Relaxed point defects in TiPtSi (Pnma)

Each is one defect in a periodic cell, named by the atoms that it adds and removes. Nearby atoms may have rearranged, and its site needn't be the most stable one. Unless it was free, the lattice is the bulk crystal's, which may come from another functional.

One interstitial H atom (HPt16Si16Ti16), relaxed in r2SCAN with the lattice free:
49
Lattice="6.367 0 7.3483 6.3676 0 -7.3488 -6.3673 7.581 0.0003" pbc="T T T"
Si 4.729 2.836 -6.466
Ti 6.536 0.943 -6.104
Ti 3.353 4.734 -4.985
Si 1.542 6.63 -4.622
Pt 5.428 2.839 -4.186
Pt -0.937 6.631 -4.189
Pt 7.306 0.944 -3.223
Pt 0.94 4.734 -3.228
Si 4.827 0.945 -2.795
Si -1.539 4.734 -2.804
Si 4.813 4.734 -2.809
Ti 3.007 2.835 -2.432
Ti -3.348 6.646 -2.444
Ti 3.007 6.632 -2.432
Ti -0.171 2.833 -1.309
Ti 6.189 2.834 -1.297
Ti -0.171 6.634 -1.309
Si 1.639 0.945 -0.943
Si 8.006 0.941 -0.943
Si 1.629 4.734 -0.944
H 6.433 4.734 -0.566
Pt 4.116 0.938 -0.512
Pt 10.484 0.948 -0.513
Pt -2.213 4.734 -0.517
Pt 4.08 4.734 -0.527
Pt 8.602 2.851 0.433
Pt -4.132 6.616 0.433
Pt 2.237 2.834 0.451
Pt 2.237 6.633 0.451
Si 4.712 2.835 0.885
Si -1.638 6.631 0.883
Si 4.712 6.632 0.885
Ti 6.536 0.943 1.245
Ti 0.176 4.734 1.248
Ti 6.526 4.734 1.267
Ti 3.35 0.942 2.367
Ti 9.717 0.944 2.366
Ti 3.351 4.734 2.363
Si 1.539 2.837 2.731
Si 7.909 2.837 2.726
Si 1.539 6.63 2.731
Pt 5.43 2.836 3.159
Pt -0.939 6.628 3.163
Pt 7.306 0.942 4.125
Pt 0.946 4.734 4.126
Si 4.826 0.941 4.553
Ti 3.019 2.822 4.905
Ti -0.178 6.633 6.052
Si 1.747 4.734 6.367

One interstitial N atom (NPt24Si24Ti24), relaxed in r2SCAN with the lattice free:
73
Lattice="6.3855 0 7.3579 0.0156 0 -14.729 0 11.3716 0" pbc="T T T"
Ti 0.209 0.846 -13.504
Ti 0.194 4.733 -13.47
Ti 0.209 8.62 -13.504
Si 1.563 2.84 -11.974
Si 1.563 6.625 -11.973
Si 1.623 10.418 -11.917
Pt 0.966 0.946 -10.592
Pt 0.962 4.733 -10.577
Pt 0.966 8.52 -10.592
Ti 3.04 2.852 -9.786
Ti 3.04 6.613 -9.786
Ti 3.061 10.418 -9.759
Si 1.656 0.96 -8.307
Si 1.671 4.733 -8.293
Si 1.656 8.505 -8.307
Pt 4.121 0.978 -7.877
Pt 4.16 4.733 -7.857
Pt 4.121 8.487 -7.877
Pt 2.248 2.851 -6.886
Pt 2.248 6.614 -6.886
Pt 2.204 10.418 -6.914
N 6.101 10.418 -6.878
Si 4.761 2.831 -6.474
Si 4.761 6.634 -6.474
Si 4.483 10.418 -6.279
Ti 0.188 0.962 -6.093
Ti 0.182 4.733 -6.099
Ti 0.188 8.503 -6.093
Ti 3.385 4.733 -4.978
Ti 3.362 1.001 -4.942
Ti 3.362 8.464 -4.942
Si 1.549 2.858 -4.602
Si 1.549 6.608 -4.602
Si 1.549 10.418 -4.602
Pt 5.467 2.838 -4.2
Pt 5.467 6.627 -4.2
Pt 5.405 10.418 -4.044
Pt 0.964 0.952 -3.218
Pt 0.958 4.733 -3.198
Pt 0.964 8.513 -3.218
Si 4.855 0.978 -2.767
Si 4.866 4.733 -2.795
Si 4.855 8.487 -2.767
Ti 3.038 2.85 -2.415
Ti 3.038 6.615 -2.415
Ti 3.019 10.418 -2.39
Ti 6.235 2.853 -1.293
Ti 6.235 6.612 -1.293
Ti 6.236 10.418 -1.283
Si 1.717 0.961 -0.931
Si 1.667 4.733 -0.921
Si 1.717 8.504 -0.931
Pt 4.184 0.966 -0.491
Pt 4.155 4.733 -0.504
Pt 4.184 8.499 -0.491
Pt 2.26 2.849 0.484
Pt 2.26 6.617 0.484
Pt 2.402 10.418 0.507
Si 4.749 2.851 0.907
Si 4.749 6.614 0.907
Si 4.788 10.418 0.9
Ti 3.386 0.959 2.393
Ti 3.376 4.733 2.402
Ti 3.386 8.506 2.393
Pt 5.452 2.841 3.194
Pt 5.452 6.624 3.194
Pt 5.45 10.418 3.177
Si 4.857 0.944 4.585
Si 4.857 4.733 4.592
Si 4.857 8.521 4.585
Ti 6.3 10.418 5.998
Ti 6.232 2.826 6.069
Ti 6.232 6.639 6.069

One interstitial F atom (FPt24Si24Ti24), relaxed in r2SCAN with the lattice free:
73
Lattice="-6.3927 0 7.355 0.0044 0 14.7136 0 11.3816 0" pbc="T T T"
Pt -0.944 2.851 3.178
Pt -0.944 6.63 3.178
Pt -1.038 10.432 3.191
Si -1.553 0.965 4.588
Si -1.539 4.741 4.573
Si -1.553 8.517 4.588
Ti -3.363 2.858 4.937
Ti -3.363 6.623 4.937
Ti -3.369 10.432 4.948
Ti -0.157 2.853 6.057
Ti -0.157 6.628 6.057
Ti -0.16 10.432 6.06
Si -4.733 0.965 6.418
Si -4.736 4.741 6.428
Si -4.733 8.517 6.418
Pt -2.239 0.951 6.871
Pt -2.247 4.741 6.854
Pt -2.239 8.53 6.871
Pt -4.121 2.847 7.83
Pt -4.121 6.634 7.83
Pt -4.17 10.432 7.759
Si -1.615 2.859 8.234
Si -1.615 6.623 8.234
Si -1.634 10.432 8.246
Ti -6.229 1.006 8.581
Ti -6.212 4.741 8.61
Ti -6.229 8.475 8.581
Ti -2.986 1.046 9.742
Ti -3.007 4.741 9.736
Ti -2.986 8.436 9.742
Si -5.155 10.432 9.94
Si -4.849 2.858 10.108
Si -4.849 6.624 10.108
Pt -0.926 2.855 10.525
Pt -0.926 6.626 10.525
F -3.432 10.432 10.489
Pt -0.789 10.432 10.516
Pt -5.451 0.942 11.469
Pt -5.436 4.741 11.494
Pt -5.451 8.54 11.469
Si -1.491 0.951 11.931
Si -1.536 4.741 11.926
Si -1.491 8.53 11.931
Ti -3.348 2.829 12.287
Ti -3.348 6.652 12.287
Ti -3.303 10.432 12.474
Ti -0.154 2.845 13.419
Ti -0.154 6.637 13.419
Ti -0.163 10.432 13.398
Si -4.741 0.955 13.77
Si -4.723 4.741 13.773
Si -4.741 8.526 13.77
Pt -2.241 0.954 14.223
Pt -2.243 4.741 14.202
Pt -2.241 8.527 14.223
Pt -4.128 2.845 15.169
Pt -4.128 6.636 15.169
Pt -4.131 10.432 15.179
Si -1.647 2.864 15.606
Si -1.647 6.618 15.606
Si -1.641 10.432 15.595
Ti -6.2 0.945 15.967
Ti -6.196 4.741 15.962
Ti -6.2 8.537 15.967
Ti -3.017 0.971 17.094
Ti -3.016 4.741 17.1
Ti -3.017 8.511 17.094
Si -4.832 2.855 17.454
Si -4.832 6.627 17.454
Si -4.785 10.432 17.466
Pt -5.41 0.968 18.853
Pt -5.439 4.741 18.857
Pt -5.41 8.513 18.853

One interstitial C atom (CPt24Si24Ti24), relaxed in r2SCAN with the lattice free:
73
Lattice="6.3648 0 7.3315 0.011 0 -14.6724 0 11.4228 0" pbc="T T T"
Ti 0.145 8.567 -13.471
Ti 0.18 0.971 -13.396
Ti 0.18 4.742 -13.396
Si 1.55 2.856 -11.915
Si 1.543 6.669 -11.942
Si 1.543 10.466 -11.942
Pt 0.947 0.949 -10.537
Pt 0.947 4.763 -10.537
Pt 0.956 8.567 -10.544
Ti 3.007 2.856 -9.736
Ti 3.008 6.656 -9.747
Ti 3.008 10.479 -9.747
Si 1.641 0.956 -8.253
Si 1.641 4.756 -8.253
Si 1.627 8.567 -8.257
Pt 4.117 0.974 -7.832
Pt 4.117 4.738 -7.832
Pt 4.086 8.567 -7.78
Pt 2.24 2.856 -6.863
Pt 2.24 6.659 -6.863
Pt 2.24 10.476 -6.863
Si 4.728 2.856 -6.433
Si 4.7 6.614 -6.411
Si 4.7 10.521 -6.411
Ti 0.173 0.953 -6.064
Ti 0.173 4.759 -6.064
Ti 0.171 8.567 -6.066
Ti 3.353 0.969 -4.945
Ti 3.353 4.743 -4.945
Ti 3.361 8.567 -4.945
Si 1.539 2.856 -4.584
Si 1.547 6.634 -4.584
Si 1.547 10.501 -4.584
Pt 5.431 2.856 -4.151
Pt 5.441 6.667 -4.159
Pt 5.441 10.468 -4.159
Pt 0.939 0.967 -3.186
Pt 0.939 4.745 -3.186
Pt 1.033 8.567 -3.249
Si 4.84 0.952 -2.769
Si 4.84 4.76 -2.769
Si 4.841 8.567 -2.774
Ti 3.024 2.856 -2.405
Ti 3.037 6.632 -2.413
Ti 3.037 10.503 -2.413
Ti 6.199 2.856 -1.285
Ti 6.202 6.654 -1.284
Ti 6.202 10.481 -1.284
Si 1.764 8.567 -0.958
Si 1.661 0.983 -0.909
Si 1.661 4.729 -0.909
Pt 4.125 0.948 -0.484
Pt 4.125 4.764 -0.484
Pt 4.172 8.567 -0.484
Pt 2.233 6.676 0.439
Pt 2.233 10.459 0.439
Pt 2.26 2.856 0.488
Si 4.731 2.856 0.9
Si 4.734 6.659 0.913
Si 4.734 10.476 0.913
Ti 3.342 0.945 2.376
Ti 3.342 4.767 2.376
Ti 3.355 8.567 2.378
Pt 5.423 2.856 3.175
Pt 5.429 6.667 3.206
Pt 5.429 10.468 3.206
Si 4.8 0.971 4.55
Si 4.8 4.741 4.55
Si 4.847 8.567 4.578
Ti 6.196 2.856 6.057
Ti 6.167 6.564 6.07
Ti 6.167 10.571 6.07
C 6.158 8.567 6.182

One interstitial B atom (BPt24Si24Ti24), relaxed in r2SCAN with the lattice free:
73
Lattice="6.3637 0 7.3283 0.0156 0 -14.6697 0 11.436 0" pbc="T T T"
Ti 0.177 0.955 -13.388
Ti 0.177 4.748 -13.388
Ti 0.167 8.569 -13.407
Si 1.548 2.851 -11.906
Si 1.526 6.622 -11.929
Si 1.526 10.517 -11.929
Pt 0.927 0.972 -10.51
Pt 0.927 4.731 -10.51
Pt 0.956 8.569 -10.524
B 2.992 8.569 -9.871
Ti 3.013 6.463 -9.753
Ti 3.013 10.676 -9.753
Ti 3.028 2.851 -9.722
Si 1.621 0.973 -8.216
Si 1.621 4.73 -8.216
Si 1.612 8.569 -8.197
Pt 4.115 8.569 -7.855
Pt 4.141 0.961 -7.808
Pt 4.141 4.742 -7.808
Pt 2.248 6.653 -6.864
Pt 2.248 10.486 -6.864
Pt 2.254 2.851 -6.844
Si 4.736 2.851 -6.416
Si 4.728 6.663 -6.437
Si 4.728 10.476 -6.437
Ti 0.165 0.949 -6.046
Ti 0.165 4.754 -6.046
Ti 0.163 8.569 -6.032
Ti 3.362 8.569 -4.956
Ti 3.367 0.944 -4.946
Ti 3.367 4.758 -4.946
Si 1.558 2.851 -4.569
Si 1.56 6.655 -4.578
Si 1.56 10.484 -4.578
Pt 5.42 2.851 -4.142
Pt 5.435 6.673 -4.147
Pt 5.435 10.465 -4.147
Pt 0.955 0.947 -3.182
Pt 0.955 4.756 -3.182
Pt 0.993 8.569 -3.193
Si 4.82 0.946 -2.761
Si 4.82 4.757 -2.761
Si 4.812 8.569 -2.749
Ti 3.017 2.851 -2.382
Ti 3.023 6.657 -2.386
Ti 3.023 10.482 -2.386
Ti 6.185 2.851 -1.274
Ti 6.178 6.638 -1.266
Ti 6.178 10.501 -1.266
Si 1.651 0.945 -0.896
Si 1.651 4.758 -0.896
Si 1.649 8.569 -0.897
Pt 4.121 0.943 -0.474
Pt 4.121 4.76 -0.474
Pt 4.135 8.569 -0.464
Pt 2.246 2.851 0.486
Pt 2.251 6.667 0.485
Pt 2.251 10.472 0.485
Si 4.725 2.851 0.905
Si 4.721 6.664 0.928
Si 4.721 10.475 0.928
Ti 3.352 0.959 2.392
Ti 3.351 4.743 2.392
Ti 3.339 8.569 2.457
Pt 5.44 2.851 3.181
Pt 5.438 6.658 3.21
Pt 5.438 10.481 3.21
Si 4.867 0.983 4.578
Si 4.867 4.719 4.578
Si 4.946 8.569 4.569
Ti 6.203 2.851 6.075
Ti 6.211 6.642 6.07
Ti 6.211 10.497 6.07

One interstitial O atom (OPt24Si24Ti24), relaxed in r2SCAN with the lattice free:
73
Lattice="6.3892 0 7.3544 0.009 0 -14.7162 0 11.3702 0" pbc="T T T"
Ti 0.211 0.919 -13.47
Ti 0.211 8.553 -13.47
Ti 0.196 4.736 -13.436
Si 1.573 2.847 -11.943
Si 1.573 6.625 -11.943
Si 1.594 10.421 -11.913
Pt 0.968 0.951 -10.564
Pt 0.96 4.736 -10.55
Pt 0.968 8.521 -10.564
Ti 3.042 2.855 -9.761
Ti 3.042 6.617 -9.761
Ti 3.053 10.421 -9.741
Si 1.653 0.964 -8.281
Si 1.669 4.736 -8.268
Si 1.653 8.508 -8.281
Pt 4.124 0.972 -7.838
Pt 4.162 4.736 -7.83
Pt 4.124 8.499 -7.838
Pt 2.252 2.854 -6.865
Pt 2.252 6.618 -6.865
Pt 2.2 10.421 -6.889
O 6.082 10.421 -6.831
Si 4.757 2.84 -6.448
Si 4.757 6.632 -6.448
Si 4.487 10.421 -6.277
Ti 0.189 0.965 -6.07
Ti 0.183 4.736 -6.077
Ti 0.189 8.507 -6.07
Ti 3.385 4.736 -4.954
Ti 3.372 1 -4.923
Ti 3.372 8.472 -4.923
Si 1.553 2.857 -4.58
Si 1.553 6.615 -4.58
Si 1.559 10.421 -4.58
Pt 5.475 2.84 -4.177
Pt 5.475 6.632 -4.177
Pt 5.416 10.421 -4.048
Pt 0.963 0.95 -3.195
Pt 0.959 4.736 -3.181
Pt 0.963 8.521 -3.195
Si 4.866 4.736 -2.773
Si 4.861 0.975 -2.748
Si 4.861 8.497 -2.748
Ti 3.045 2.847 -2.397
Ti 3.045 6.625 -2.397
Ti 3.029 10.421 -2.374
Ti 6.234 2.857 -1.273
Ti 6.234 6.615 -1.273
Ti 6.236 10.421 -1.269
Si 1.715 0.954 -0.91
Si 1.667 4.736 -0.905
Si 1.715 8.518 -0.91
Pt 4.185 0.966 -0.473
Pt 4.154 4.736 -0.483
Pt 4.185 8.506 -0.473
Pt 2.265 2.848 0.495
Pt 2.265 6.624 0.495
Pt 2.405 10.421 0.517
Si 4.756 2.852 0.923
Si 4.756 6.62 0.923
Si 4.801 10.421 0.921
Ti 3.39 0.953 2.41
Ti 3.384 4.736 2.417
Ti 3.39 8.519 2.41
Pt 5.461 2.843 3.208
Pt 5.461 6.629 3.208
Pt 5.459 10.421 3.204
Si 4.857 0.95 4.604
Si 4.865 4.736 4.605
Si 4.857 8.522 4.604
Ti 6.294 10.421 5.995
Ti 6.238 2.828 6.085
Ti 6.238 6.644 6.085

One interstitial S atom (Pt24SSi24Ti24), relaxed in r2SCAN with the lattice free:
73
Lattice="-6.4296 0 7.3253 0.0109 0 14.6604 0 11.4616 0" pbc="T T T"
Pt -0.937 2.89 3.166
Pt -0.937 6.658 3.166
Pt -1.092 10.505 3.223
Si -1.559 0.994 4.536
Si -1.559 8.554 4.536
Si -1.546 4.774 4.559
Ti -3.368 2.885 4.921
Ti -3.368 6.663 4.921
Ti -3.401 10.505 4.922
Ti -0.16 2.873 6.032
Ti -0.16 6.675 6.032
Ti -0.19 10.505 5.992
Si -4.696 0.984 6.382
Si -4.749 4.774 6.409
Si -4.696 8.564 6.382
Pt -2.224 0.974 6.817
Pt -2.239 4.774 6.834
Pt -2.224 8.574 6.817
Pt -4.115 2.898 7.801
Pt -4.115 6.65 7.801
Pt -3.977 10.505 7.818
Si -1.632 2.881 8.221
Si -1.632 6.668 8.221
Si -1.581 10.505 8.223
S -6.4 10.505 8.38
Ti -6.167 1.25 8.543
Ti -6.167 8.298 8.543
Ti -6.25 4.774 8.584
Ti -2.977 1.003 9.72
Ti -3.001 4.774 9.708
Ti -2.977 8.545 9.72
Si -4.807 2.904 10.11
Si -4.807 6.644 10.11
Si -4.621 10.505 10.198
Pt -0.927 2.87 10.515
Pt -0.927 6.678 10.515
Pt -0.937 10.505 10.522
Pt -5.479 0.941 11.384
Pt -5.479 8.607 11.384
Pt -5.474 4.774 11.462
Si -1.532 0.963 11.921
Si -1.536 4.774 11.894
Si -1.532 8.585 11.921
Ti -3.355 2.87 12.269
Ti -3.355 6.678 12.269
Ti -3.322 10.505 12.349
Ti -0.136 2.885 13.379
Ti -0.136 6.663 13.379
Ti -0.176 10.505 13.371
Si -4.791 0.99 13.688
Si -4.767 4.774 13.736
Si -4.791 8.558 13.688
Pt -2.266 0.996 14.206
Pt -2.27 4.774 14.16
Pt -2.266 8.552 14.206
Pt -4.169 2.873 15.129
Pt -4.17 6.675 15.129
Pt -4.407 10.505 15.093
Si -1.686 2.915 15.556
Si -1.686 6.634 15.556
Si -2.143 10.505 15.59
Ti -6.265 1.006 15.916
Ti -6.245 4.774 15.917
Ti -6.265 8.542 15.916
Ti -3.102 1.009 17.064
Ti -3.044 4.774 17.059
Ti -3.102 8.539 17.064
Si -4.881 2.881 17.416
Si -4.881 6.667 17.416
Si -4.911 10.505 17.429
Pt -5.482 0.967 18.799
Pt -5.469 4.774 18.799
Pt -5.482 8.581 18.799

One interstitial P atom (PPt24Si24Ti24), relaxed in r2SCAN with the lattice free:
73
Lattice="6.4117 0 7.3259 0.019 0 -14.6682 0 11.4717 0" pbc="T T T"
Ti 0.188 0.977 -13.396
Ti 0.188 4.768 -13.396
Ti 0.193 8.608 -13.402
Si 1.568 2.872 -11.91
Si 1.523 6.65 -11.94
Si 1.523 10.566 -11.94
Pt 0.933 0.999 -10.515
Pt 0.933 4.745 -10.515
Pt 0.82 8.608 -10.533
P 3.046 8.608 -9.889
Ti 3.025 6.364 -9.773
Ti 3.025 10.852 -9.773
Ti 3.063 2.872 -9.73
Si 1.62 1.002 -8.205
Si 1.62 4.742 -8.205
Si 1.488 8.608 -8.113
Pt 4.183 0.988 -7.815
Pt 4.183 4.757 -7.815
Pt 4.275 8.608 -7.831
Pt 2.285 2.872 -6.851
Pt 2.287 6.689 -6.904
Pt 2.287 10.527 -6.904
Si 4.784 6.675 -6.451
Si 4.784 10.541 -6.451
Si 4.786 2.872 -6.423
Ti 0.171 0.97 -6.044
Ti 0.171 4.775 -6.044
Ti 0.14 8.608 -5.98
Ti 3.402 0.968 -4.955
Ti 3.402 4.777 -4.955
Ti 3.416 8.608 -4.986
Si 1.585 2.872 -4.576
Si 1.601 6.668 -4.608
Si 1.601 10.548 -4.608
Pt 5.471 2.872 -4.151
Pt 5.459 6.68 -4.161
Pt 5.459 10.536 -4.161
Pt 0.979 0.969 -3.184
Pt 0.979 4.776 -3.184
Pt 1.149 8.608 -3.209
Si 4.862 0.975 -2.767
Si 4.862 4.77 -2.767
Si 4.808 8.608 -2.759
Ti 3.052 2.872 -2.392
Ti 3.065 6.657 -2.392
Ti 3.064 10.56 -2.392
Ti 6.231 2.872 -1.281
Ti 6.205 6.646 -1.265
Ti 6.205 10.57 -1.265
Si 1.685 0.974 -0.896
Si 1.685 4.771 -0.896
Si 1.702 8.608 -0.883
Pt 4.158 0.963 -0.473
Pt 4.158 4.781 -0.473
Pt 4.169 8.608 -0.461
Pt 2.277 2.872 0.486
Pt 2.287 6.685 0.484
Pt 2.287 10.531 0.484
Si 4.771 2.872 0.9
Si 4.766 6.688 0.933
Si 4.766 10.528 0.933
Ti 3.38 0.985 2.389
Ti 3.38 4.76 2.389
Ti 3.406 8.608 2.386
Pt 5.501 2.872 3.167
Pt 5.501 6.663 3.218
Pt 5.501 10.554 3.218
Si 4.931 1.024 4.574
Si 4.931 4.721 4.574
Si 5.269 8.608 4.575
Ti 6.269 2.872 6.083
Ti 6.308 6.648 6.078
Ti 6.308 10.568 6.078

One interstitial Cl atom (ClPt24Si24Ti24), relaxed in r2SCAN with the lattice free:
73
Lattice="-6.4164 0 7.3758 0.0096 0 14.7596 0 11.4217 0" pbc="T T T"
Pt -0.967 2.879 3.202
Pt -0.967 6.652 3.202
Pt -1.108 10.476 3.27
Si -1.568 0.995 4.637
Si -1.551 4.765 4.603
Si -1.568 8.536 4.637
Ti -3.381 2.88 4.97
Ti -3.381 6.651 4.97
Ti -3.385 10.476 4.984
Ti -0.158 2.885 6.086
Ti -0.158 6.646 6.086
Ti -0.14 10.476 6.09
Si -4.762 1.005 6.451
Si -4.753 4.765 6.462
Si -4.762 8.526 6.451
Pt -2.249 0.973 6.923
Pt -2.26 4.765 6.883
Pt -2.249 8.558 6.923
Pt -4.203 10.476 7.702
Pt -4.137 2.879 7.87
Pt -4.137 6.652 7.87
Si -1.6 2.898 8.262
Si -1.6 6.632 8.262
Si -1.602 10.476 8.25
Ti -6.283 1.097 8.595
Ti -6.239 4.765 8.65
Ti -6.283 8.434 8.595
Ti -2.945 1.157 9.766
Ti -3.022 4.765 9.784
Ti -2.945 8.374 9.766
Si -5.415 10.476 9.775
Si -4.878 2.877 10.162
Si -4.878 6.653 10.162
Cl -3.483 10.476 10.535
Pt -0.916 2.89 10.57
Pt -0.916 6.641 10.57
Pt -0.776 10.476 10.571
Pt -5.461 4.765 11.541
Pt -5.504 0.995 11.561
Pt -5.504 8.536 11.561
Si -1.472 0.993 12.013
Si -1.543 4.765 11.975
Si -1.472 8.538 12.013
Ti -3.36 2.848 12.345
Ti -3.36 6.683 12.345
Ti -3.243 10.476 12.711
Ti -0.157 2.889 13.487
Ti -0.157 6.642 13.487
Ti -0.176 10.476 13.459
Si -4.768 0.973 13.849
Si -4.743 4.765 13.826
Si -4.768 8.557 13.849
Pt -2.263 4.765 14.248
Pt -2.244 0.985 14.321
Pt -2.244 8.546 14.321
Pt -4.146 2.87 15.236
Pt -4.146 6.661 15.236
Pt -4.16 10.476 15.281
Si -1.671 2.917 15.678
Si -1.671 6.614 15.678
Si -1.661 10.476 15.681
Ti -6.223 0.965 16.041
Ti -6.21 4.765 16.023
Ti -6.223 8.566 16.041
Ti -3.038 0.999 17.176
Ti -3.034 4.765 17.177
Ti -3.038 8.532 17.176
Si -4.85 2.877 17.528
Si -4.85 6.654 17.528
Si -4.804 10.476 17.564
Pt -5.431 0.987 18.937
Pt -5.453 4.765 18.935
Pt -5.431 8.544 18.937
